Relaxed structures: Pn-3m SiC2N4(111) on P3121 GaAsO4(0001)

1 cell of SiC2N4(111) on 4 of GaAsO4(0001), with [1-10] along [11-20]; the film is strained by +4.9% and +4.9% in the plane and −6.7% along its normal. The learned potential PET-MAD placed the film on the substrate, for up to three pairs of terminations. DFT then relaxed up to 6 Å on each side of the interface, with the rest of the substrate held and the rest of the film rigid, and the same atoms of each slab alone.

The interface (20 As, 20 C, 20 Ga, 40 N, 80 O and 10 Si atoms), relaxed in r2SCAN+rVV10:
190
Lattice="9.8516 0 0 -4.9258 8.5318 0 0 0 50.4" pbc="T T F"
O 6.333 0.177 7.623
O -1.092 4.409 7.645
O 3.401 0.29 7.724
O 5.836 4.568 7.716
Ga 4.884 1.26 8.089
Ga -2.513 5.527 8.133
O 3.99 2.813 8.298
O -3.388 7.112 8.272
As 4.757 4.162 8.974
As -2.621 8.44 8.958
O 7.692 2.402 9.151
As -1.06 3.639 9.202
O 0.313 6.69 9.153
As 1.414 7.931 9.19
O 1.197 1.102 9.362
O 3.653 5.365 9.353
O 5.53 0.827 9.881
O -1.85 5.084 9.908
O 0.428 3.595 10.005
O 2.881 7.892 10.019
O 5.507 3.789 10.421
O -1.879 8.075 10.417
Ga 1.314 2.188 10.87
Ga 6.362 2.224 10.877
Ga -1.047 6.506 10.877
Ga 3.776 6.475 10.851
O 3.01 2.49 11.506
O 5.469 6.767 11.515
O 7.967 2.643 11.633
O 0.563 6.897 11.632
O 0.49 1.626 12.413
O 2.954 5.91 12.395
O 5.454 1.761 12.481
O -1.933 6.029 12.479
As -1.092 1.891 12.896
As 3.834 1.891 12.896
As -3.555 6.157 12.896
As 1.371 6.157 12.896
O 3.218 0.372 13.309
O 8.143 0.372 13.309
O 0.755 4.638 13.309
O 5.681 4.638 13.309
O -1.329 2.879 14.253
O 3.597 2.879 14.253
O -3.792 7.145 14.253
O 1.134 7.145 14.253
Ga 2.199 0 14.8
Ga 7.125 0 14.8
Ga -0.264 4.266 14.8
Ga 4.662 4.266 14.8
O 1.134 1.387 15.347
O 6.06 1.387 15.347
O -1.329 5.652 15.347
O 3.597 5.652 15.347
O 0.755 3.894 16.29
O 5.681 3.894 16.29
O -1.708 8.16 16.29
O 3.218 8.16 16.29
As 1.371 2.375 16.704
As 6.297 2.375 16.704
As -1.092 6.641 16.704
As 3.834 6.641 16.704
O 2.995 2.601 17.117
O 7.921 2.601 17.117
O 0.532 6.867 17.117
O 5.458 6.867 17.117
O 0.634 1.676 18.061
O 5.559 1.676 18.061
O -1.829 5.941 18.061
O 3.097 5.941 18.061
Ga -1.099 1.904 18.608
Ga 3.826 1.904 18.608
Ga -3.562 6.17 18.608
Ga 1.363 6.17 18.608
O 3.158 0.289 19.154
O 8.084 0.289 19.154
O 0.695 4.555 19.154
O 5.621 4.555 19.154
O -1.287 2.972 20.098
O 3.639 2.972 20.098
O -3.75 7.238 20.098
O 1.176 7.238 20.098
As 2.184 0 20.511
As 7.11 0 20.511
As -0.279 4.266 20.511
As 4.647 4.266 20.511
O 1.203 1.304 20.938
O 6.076 1.255 20.948
O 3.631 5.532 20.928
O -1.249 5.574 20.945
O 5.633 3.924 21.838
O 3.216 8.229 21.81
O 0.665 3.993 21.876
O -1.789 8.247 21.88
Ga 1.487 2.454 22.329
Ga 3.836 6.616 22.407
Ga -0.919 6.701 22.37
Ga 6.172 2.299 22.468
O 7.964 2.309 22.897
O 5.624 6.76 22.852
O 0.752 7.039 22.933
O 3.154 2.742 22.975
O 5.336 1.562 23.944
O 0.629 1.851 23.88
O -1.83 5.958 23.864
O 3.052 6.043 23.932
As 6.263 5.986 24.226
As -1.081 1.91 24.302
As 3.771 2.001 24.358
As 1.463 6.45 24.412
O 5.993 4.445 24.646
O 0.747 4.891 24.64
O 8.864 0.387 25.003
O 2.87 0.719 24.956
Ga 1.001 0.372 25.235
Ga -0.962 4.891 25.248
O -1.319 3.093 25.451
O 3.78 3.228 25.546
O -3.763 7.112 25.478
O 1.269 7.416 25.695
N -1.508 5.621 26.825
N 0.727 1.106 27.124
Si 4.13 3.319 27.138
C 1.72 1.804 27.497
N 5.535 2.473 27.547
C 6.6 1.882 27.608
N 4.088 4.942 27.609
N 7.654 1.297 27.7
N 2.695 2.436 27.747
C -0.885 6.228 27.655
C 4.109 6.156 27.702
N 4.125 7.358 27.848
Si 9.123 0.515 28.055
N -0.324 6.875 28.526
N -0.275 0.971 29.614
Si -0.314 6.725 30.197
N 1.04 5.78 30.701
N -1.775 5.953 30.704
C -0.317 1.011 30.822
C 4.605 1.021 30.815
C -2.77 5.265 30.809
C 2.13 5.258 30.824
N -0.204 8.345 30.763
N 4.428 2.204 31.03
N 6.14 4.518 31.022
N 3.257 4.839 31.028
Si 4.605 3.861 31.517
N -0.328 1.01 32.024
N 4.596 3.863 33.196
Si -0.323 1.017 33.702
N 8.005 0.328 34.167
N -0.127 2.689 34.157
N -3.92 8.529 34.195
C -0.321 3.865 34.393
C 4.609 3.855 34.4
C -2.796 8.102 34.401
C 2.156 8.109 34.387
N -0.498 5.048 34.608
N 1.214 7.362 34.599
N -1.669 7.683 34.606
Si -0.321 6.705 35.095
N 4.598 3.854 35.602
N -0.33 6.707 36.773
Si 4.603 3.861 37.28
N 3.079 3.172 37.745
N 4.798 5.533 37.735
N 5.932 2.842 37.772
C 2.156 2.421 37.965
C 7.056 2.414 37.979
C -0.317 6.699 37.978
C 4.605 6.709 37.971
N 1.167 1.727 38.093
N 8.158 1.923 38.094
N 4.486 7.906 38.115
Si -0.316 1.019 38.687
N -0.297 6.684 39.181
N -0.34 1.06 40.32
Si -0.252 6.66 40.822
Si 4.684 3.807 41.252
N 3.277 4.627 41.34
C 2.211 5.242 41.306
N 1.177 5.837 41.335
C 4.69 0.95 41.358
N 4.684 2.18 41.393
N 6.099 4.614 41.387
C -2.688 5.23 41.353
N -1.655 5.827 41.388
N -0.235 8.288 41.391
C -0.263 0.992 41.568
N -0.214 0.949 42.755

The strained slab of Pn-3m SiC2N4(111) alone (20 C, 40 N and 10 Si atoms), relaxed in r2SCAN+rVV10:
70
Lattice="9.8516 0 0 -4.9258 8.5318 0 0 0 28.8" pbc="T T F"
N 1.716 5.606 6.638
N 1.097 1.823 6.79
N 8.121 1.804 6.79
C 2.144 2.406 6.843
C 7.081 2.399 6.839
N 6.016 2.999 6.839
N 4.609 7.884 6.802
N 3.251 2.928 6.856
Si 4.603 3.843 6.916
N 4.757 5.468 6.864
C 4.631 6.687 6.851
C 0.802 6.094 7.208
Si -0.314 0.993 7.332
N -0.2 6.627 7.81
N -0.306 1.002 8.979
Si -0.296 6.678 9.464
N -1.796 5.963 10.025
N -0.249 8.339 10.04
N 1.037 5.77 10.145
C -0.316 1.001 10.183
C 4.606 1.012 10.176
C 2.131 5.248 10.185
C -2.769 5.255 10.17
N 4.429 2.194 10.392
N 6.141 4.508 10.383
N 3.258 4.83 10.389
Si 4.607 3.851 10.878
N -0.327 1.001 11.385
N 4.597 3.853 12.556
Si -0.321 1.007 13.063
N 8.006 0.319 13.528
N -0.126 2.679 13.518
N -3.918 8.52 13.556
C 2.157 8.099 13.748
C 4.61 3.845 13.761
C -0.32 3.855 13.754
C -2.795 8.092 13.762
N -0.497 5.038 13.969
N 1.215 7.352 13.96
N -1.667 7.674 13.967
Si -0.319 6.695 14.456
N 4.599 3.845 14.963
N -0.328 6.697 16.134
Si 4.604 3.851 16.641
N 5.933 2.832 17.133
N 3.08 3.163 17.106
N 4.8 5.523 17.096
C 2.157 2.411 17.326
C 7.057 2.404 17.34
C -0.316 6.689 17.339
C 4.606 6.699 17.331
N 1.168 1.717 17.454
N 8.16 1.914 17.455
N 4.487 7.896 17.476
Si -0.314 1.009 18.048
N -0.296 6.674 18.542
N -0.339 1.05 19.681
Si -0.25 6.65 20.183
Si 4.686 3.797 20.613
C 4.691 0.94 20.719
N 3.279 4.618 20.701
N 6.1 4.604 20.747
C -2.686 5.22 20.714
C 2.212 5.233 20.667
N -1.654 5.818 20.749
N 1.178 5.827 20.696
N 4.685 2.17 20.754
N -0.233 8.278 20.752
C -0.262 0.983 20.929
N -0.212 0.939 22.116
